Relaxed structures from a DFT study of these cases:
- Ru (P63/mmc)
- pseudomorphic Ru on fcc Co(100)

They can include metastable forms and reference structures, such as a clean host or a free molecule. Learned potentials proposed many of the starting structures, and made any amorphous part.

Whole layers (Co9Ru, net moment 17.2 μB), relaxed in r2SCAN+rVV10 with the first 2 atoms held:
10
Lattice="2.4772 0 0 0 2.4772 0 0 0 36" pbc="T T F"
Co 0 0 2
Co 1.239 1.239 3.752
Co 0 0 5.507
Co 1.239 1.239 7.262
Co 0 0 9.009
Co 1.239 1.239 10.768
Co 0 0 12.511
Co 1.239 1.239 14.269
Co 0 0 16.034
Ru 1.239 1.239 17.956

Whole layers (Co9Ru, net moment 14.6 μB), relaxed in PBEsol with the first 2 atoms held:
10
Lattice="2.4512 0 0 0 2.4512 0 0 0 35.6227" pbc="T T F"
Co 0 0 1.979
Co 1.226 1.226 3.712
Co 0 0 5.452
Co 1.226 1.226 7.181
Co 0 0 8.915
Co 1.226 1.226 10.645
Co 0 0 12.381
Co 1.226 1.226 14.106
Co 0 0 15.846
Ru 1.226 1.226 17.699

Whole layers (Co9Ru, net moment 14.8 μB), relaxed in rev-vdW-DF2 with the first 2 atoms held:
10
Lattice="2.473 0 0 0 2.473 0 0 0 35.9384" pbc="T T F"
Co 0 0 1.997
Co 1.236 1.236 3.745
Co 0 0 5.502
Co 1.236 1.236 7.248
Co 0 0 8.998
Co 1.236 1.236 10.745
Co 0 0 12.497
Co 1.236 1.236 14.239
Co 0 0 15.994
Ru 1.236 1.236 17.873

Whole layers (Co9Ru, net moment 15.4 μB), relaxed in RPBE with the first 2 atoms held:
10
Lattice="2.5149 0 0 0 2.5149 0 0 0 36.5476" pbc="T T F"
Co 0 0 2.03
Co 1.257 1.257 3.809
Co 0 0 5.594
Co 1.257 1.257 7.37
Co 0 0 9.146
Co 1.258 1.258 10.921
Co 0 0 12.7
Co 1.257 1.257 14.467
Co 0 0 16.256
Ru 1.257 1.257 18.15

Whole layers (Co9Ru2, net moment 17.3 μB), relaxed in r2SCAN+rVV10 with the first 2 atoms held:
11
Lattice="2.4772 0 0 0 2.4772 0 0 0 36" pbc="T T F"
Co 0 0 2
Co 1.239 1.239 3.752
Co 0 0 5.506
Co 1.239 1.239 7.26
Co 0 0 9.008
Co 1.239 1.239 10.76
Co 0 0 12.51
Co 1.239 1.239 14.264
Co 0 0 16.008
Ru 1.239 1.239 17.952
Ru 0 0 19.922

Whole layers (Co9Ru2, net moment 14.3 μB), relaxed in PBEsol with the first 2 atoms held:
11
Lattice="2.4512 0 0 0 2.4512 0 0 0 35.6227" pbc="T T F"
Co 0 0 1.979
Co 1.226 1.226 3.712
Co 0 0 5.452
Co 1.226 1.226 7.182
Co 0 0 8.916
Co 1.226 1.226 10.649
Co 0 0 12.38
Co 1.226 1.226 14.111
Co 0 0 15.843
Ru 1.226 1.226 17.702
Ru 0 0 19.704

Whole layers (Co9Ru2, net moment 14.6 μB), relaxed in rev-vdW-DF2 with the first 2 atoms held:
11
Lattice="2.473 0 0 0 2.473 0 0 0 35.9384" pbc="T T F"
Co 0 0 1.997
Co 1.236 1.236 3.745
Co 0 0 5.502
Co 1.236 1.236 7.249
Co 0 0 8.999
Co 1.236 1.236 10.748
Co 0 0 12.496
Co 1.236 1.236 14.245
Co 0 0 15.991
Ru 1.236 1.236 17.871
Ru 0 0 19.888

Whole layers (Co9Ru2, net moment 15.3 μB), relaxed in RPBE with the first 2 atoms held:
11
Lattice="2.5149 0 0 0 2.5149 0 0 0 36.5476" pbc="T T F"
Co 0 0 2.03
Co 1.257 1.257 3.809
Co 0 0 5.595
Co 1.257 1.257 7.372
Co 0 0 9.149
Co 1.257 1.257 10.928
Co 0 0 12.702
Co 1.257 1.257 14.482
Co 0 0 16.252
Ru 1.257 1.257 18.172
Ru 0 0 20.166

Whole layers (Co9Ru3, net moment 17.1 μB), relaxed in r2SCAN+rVV10 with the first 2 atoms held:
12
Lattice="2.4772 0 0 0 2.4772 0 0 0 36" pbc="T T F"
Co 0 0 2
Co 1.239 1.239 3.752
Co 0 0 5.506
Co 1.239 1.239 7.258
Co 0 0 9.006
Co 1.239 1.239 10.759
Co 0 0 12.507
Co 1.239 1.239 14.262
Co 0 0 16
Ru 1.239 1.239 17.951
Ru 0 0 19.956
Ru 1.239 1.239 21.962

Whole layers (Co9Ru3, net moment 14 μB), relaxed in PBEsol with the first 2 atoms held:
12
Lattice="2.4512 0 0 0 2.4512 0 0 0 35.6227" pbc="T T F"
Co 0 0 1.979
Co 1.226 1.226 3.712
Co 0 0 5.453
Co 1.226 1.226 7.183
Co 0 0 8.917
Co 1.226 1.226 10.65
Co 0 0 12.383
Co 1.226 1.226 14.113
Co 0 0 15.839
Ru 1.226 1.226 17.703
Ru 0 0 19.726
Ru 1.226 1.226 21.733

Whole layers (Co9Ru3, net moment 14.3 μB), relaxed in rev-vdW-DF2 with the first 2 atoms held:
12
Lattice="2.473 0 0 0 2.473 0 0 0 35.9384" pbc="T T F"
Co 0 0 1.997
Co 1.236 1.236 3.745
Co 0 0 5.502
Co 1.236 1.236 7.249
Co 0 0 8.998
Co 1.236 1.236 10.748
Co 0 0 12.497
Co 1.236 1.236 14.244
Co 0 0 15.983
Ru 1.236 1.236 17.871
Ru 0 0 19.903
Ru 1.237 1.237 21.926

Whole layers (Co9Ru3, net moment 15.1 μB), relaxed in RPBE with the first 2 atoms held:
12
Lattice="2.5149 0 0 0 2.5149 0 0 0 36.5476" pbc="T T F"
Co 0 0 2.03
Co 1.257 1.257 3.809
Co 0 0 5.592
Co 1.257 1.257 7.367
Co 0 0 9.142
Co 1.257 1.257 10.919
Co 0 0 12.694
Co 1.257 1.257 14.469
Co 0 0 16.236
Ru 1.257 1.257 18.158
Ru 0 0 20.19
Ru 1.257 1.257 22.201

Whole layers (Co9Ru, net moment 17.3 μB), relaxed in r2SCAN+rVV10 with the first 2 atoms held:
10
Lattice="2.4772 0 0 0 2.4772 0 0 0 36" pbc="T T F"
Co 0 0 2
Co 1.239 1.239 3.752
Co 0 0 5.506
Co 1.239 1.239 7.259
Co 0 0 9.008
Co 1.239 1.239 10.759
Co 0 0 12.51
Co 1.239 1.239 14.26
Ru 0 0 16.208
Co 1.239 1.239 18.115

Whole layers (Co9Ru, net moment 11.3 μB), relaxed in PBEsol with the first 2 atoms held:
10
Lattice="2.4512 0 0 0 2.4512 0 0 0 35.6227" pbc="T T F"
Co 0 0 1.979
Co 1.226 1.226 3.712
Co 0 0 5.453
Co 1.226 1.226 7.183
Co 0 0 8.918
Co 1.226 1.226 10.648
Co 0 0 12.381
Co 1.226 1.226 14.104
Ru 0 0 15.991
Co 1.226 1.226 17.781

Whole layers (Co9Ru, net moment 14.8 μB), relaxed in rev-vdW-DF2 with the first 2 atoms held:
10
Lattice="2.473 0 0 0 2.473 0 0 0 35.9384" pbc="T T F"
Co 0 0 1.997
Co 1.236 1.236 3.745
Co 0 0 5.502
Co 1.236 1.236 7.247
Co 0 0 9
Co 1.236 1.236 10.743
Co 0 0 12.5
Co 1.236 1.236 14.231
Ru 0 0 16.16
Co 1.236 1.236 18.028

Whole layers (Co9Ru, net moment 15.6 μB), relaxed in RPBE with the first 2 atoms held:
10
Lattice="2.5149 0 0 0 2.5149 0 0 0 36.5476" pbc="T T F"
Co 0 0 2.03
Co 1.257 1.257 3.809
Co 0 0 5.595
Co 1.257 1.257 7.37
Co 0 0 9.149
Co 1.257 1.257 10.923
Co 0 0 12.706
Co 1.257 1.257 14.469
Ru 0 0 16.428
Co 1.257 1.257 18.316
